Relaxed crystal structures

RhPtBi3Te (P21), relaxed in r2SCAN:
{"group": "P2_1", "cell": {"a": 6.675, "b": 6.681, "c": 6.651, "beta": 88.92}, "sites": [["Pt", "2a", 0.9945, 0.997, 0.7509], ["Rh", "2a", 0.5002, 0.5024, 0.7581], ["Te", "2a", 0.3778, 0.3696, 0.1229], ["Bi", "2a", 0.8652, 0.1274, 0.3756], ["Bi", "2a", 0.6273, 0.6319, 0.3812], ["Bi", "2a", 0.1334, 0.8707, 0.123]]}

BiCoTe (P213), relaxed in r2SCAN:
{"group": "P2_13", "cell": {"a": 6.381}, "sites": [["Co", "4a", -0.0086, -0.0086, -0.0086], ["Te", "4a", 0.3701, 0.3701, 0.3701], ["Bi", "4a", 0.6352, 0.6352, 0.6352]]}

BiRhTe (Pca21), relaxed in r2SCAN:
{"group": "Pca2_1", "cell": {"a": 6.57, "b": 6.561, "c": 6.573}, "sites": [["Rh", "4a", 0.9943, 0.2576, 0.002], ["Te", "4a", 0.3748, 0.6237, 0.374], ["Bi", "4a", 0.6322, 0.8796, 0.6323]]}

BiRhTe (Pmn21), relaxed in r2SCAN:
{"group": "Pmn2_1", "cell": {"a": 4.072, "b": 5.495, "c": 6.571}, "sites": [["Rh", "2a", 0, 0.7626, 0.001], ["Te", "2a", 0, 0.9606, 0.3672], ["Bi", "2a", 0, 0.524, 0.6402]]}

BiIrTe (Pmn21), relaxed in r2SCAN:
{"group": "Pmn2_1", "cell": {"a": 4.136, "b": 5.446, "c": 6.554}, "sites": [["Ir", "2a", 0, 0.7626, 0.001], ["Te", "2a", 0, 0.9643, 0.3693], ["Bi", "2a", 0, 0.5217, 0.6378]]}

BiIrSe (P213), no spin, relaxed in r2SCAN:
{"group": "P2_13", "cell": {"a": 6.345}, "sites": [["Ir", "4a", -0.0132, -0.0132, -0.0132], ["Se", "4a", 0.3792, 0.3792, 0.3792], ["Bi", "4a", 0.6298, 0.6298, 0.6298]]}
